Relaxed structures: Fm-3m Al(110) on Aem2 Bi2TeO5(100)

4 cells of Al(110) on 1 of Bi2TeO5(100), with [1-10] along [001]; the film is strained by +3.3% and −2.3% in the plane and −0.4% along its normal. The learned potential PET-MAD placed the film on the substrate, for up to three pairs of terminations. DFT then relaxed up to 6 Å on each side of the interface, with the rest of the substrate held and the rest of the film rigid, and the same atoms of each slab alone.

The interface (Al36Bi16O40Te8), relaxed in r2SCAN+rVV10:
100
Lattice="5.4944 0 0 2.7472 8.2197 0 0 0 48" pbc="T T F"
O 1.599 2.393 6.697
O 7.108 5.812 6.699
Bi 5.737 4.11 7.281
Te 2.973 1.324 7.394
Te 2.977 6.899 7.392
O 4.063 2.601 8.235
O 4.079 5.635 8.238
O 2.122 0.672 8.926
O 7.615 7.555 8.919
O 6.392 4.103 9.218
Bi 2.832 4.109 10.258
Bi 5.724 1.394 10.382
Bi 5.723 6.827 10.383
O 1.771 2.643 11.434
O 7.265 5.577 11.434
O 1.351 0 11.644
O 4.098 0 11.644
O 4.518 2.643 11.853
O 4.518 5.577 11.853
Bi 2.979 1.397 12.906
Bi 2.979 6.823 12.906
Bi 5.573 4.11 13.032
O 3.633 4.11 14.053
O 4.872 0.735 14.375
O 4.872 7.485 14.375
O 1.323 2.611 15.055
O 6.817 5.608 15.055
Te 5.772 1.31 15.899
Te 5.772 6.91 15.899
Bi 2.903 4.11 15.982
O 4.426 2.386 16.647
O 4.426 5.833 16.647
O 1.679 2.386 18.162
O 7.174 5.833 18.162
Bi 5.65 4.11 18.827
Te 3.025 1.31 18.909
Te 3.025 6.91 18.909
O 4.07 2.611 19.753
O 4.07 5.608 19.753
O 2.125 0.735 20.434
O 7.62 7.485 20.434
O 6.38 4.11 20.756
Bi 2.825 4.11 21.777
Bi 5.727 1.397 21.902
Bi 5.727 6.823 21.902
O 1.771 2.643 22.956
O 7.265 5.577 22.956
O 1.351 0 23.165
O 4.098 0 23.165
O 4.506 2.653 23.365
O 4.506 5.567 23.362
Bi 2.994 1.388 24.42
Bi 2.997 6.829 24.423
Bi 5.543 4.111 24.561
O 3.635 4.121 25.619
O 4.955 0.803 25.825
O 4.953 7.417 25.826
O 1.303 2.648 26.613
O 6.798 5.578 26.617
Te 5.89 1.191 27.423
Te 5.891 7.037 27.428
Bi 2.778 4.114 27.503
O 4.385 2.142 28.218
O 4.381 6.089 28.221
Al 4.354 2.087 30.039
Al 4.355 6.142 30.042
Al 1.627 2.058 30.23
Al 7.121 6.171 30.226
Al 0.235 0.008 31.43
Al 3.021 4.118 31.44
Al 5.73 8.219 31.426
Al 5.738 4.114 31.453
Al 1.622 2.066 32.918
Al 4.375 2.052 32.89
Al 4.37 6.179 32.889
Al 7.123 6.162 32.917
Al 0.244 0.007 34.253
Al 2.992 0.005 34.253
Al 2.995 4.121 34.259
Al 5.754 4.109 34.264
Al 1.62 2.061 35.705
Al 4.367 2.061 35.705
Al 4.367 6.171 35.705
Al 7.114 6.171 35.705
Al 0.246 0.005 37.142
Al 2.993 0.005 37.142
Al 2.993 4.115 37.142
Al 5.74 4.115 37.142
Al 1.62 2.061 38.496
Al 4.367 2.061 38.496
Al 4.367 6.17 38.496
Al 7.114 6.17 38.496
Al 0.242 0.006 39.965
Al 2.99 0.006 39.965
Al 2.99 4.115 39.965
Al 5.737 4.115 39.965
Al 1.615 2.058 41.261
Al 4.362 2.058 41.261
Al 4.362 6.168 41.261
Al 7.109 6.168 41.261

The strained slab of Fm-3m Al(110) alone (Al36), relaxed in r2SCAN+rVV10:
36
Lattice="5.4944 0 0 2.7472 8.2197 0 0 0 25.6" pbc="T T F"
Al 1.626 2.062 7.2
Al 4.374 2.062 7.2
Al 4.374 6.171 7.2
Al 7.121 6.171 7.2
Al 0.253 0.007 8.535
Al 3 0.007 8.535
Al 3 4.117 8.535
Al 5.748 4.117 8.535
Al 1.627 2.062 9.966
Al 4.374 2.062 9.966
Al 4.374 6.172 9.966
Al 7.122 6.172 9.966
Al 0.254 0.007 11.328
Al 3.001 0.007 11.328
Al 3.001 4.117 11.329
Al 5.748 4.117 11.328
Al 1.628 2.062 12.793
Al 4.376 2.062 12.793
Al 4.376 6.172 12.793
Al 7.123 6.172 12.793
Al 0.254 0.006 14.23
Al 3.001 0.006 14.23
Al 3.001 4.116 14.23
Al 5.748 4.116 14.23
Al 1.628 2.062 15.584
Al 4.376 2.062 15.584
Al 4.376 6.172 15.584
Al 7.123 6.172 15.584
Al 0.251 0.007 17.053
Al 2.998 0.007 17.053
Al 2.998 4.117 17.053
Al 5.745 4.117 17.053
Al 1.623 2.06 18.349
Al 4.371 2.06 18.349
Al 4.371 6.17 18.349
Al 7.118 6.17 18.349
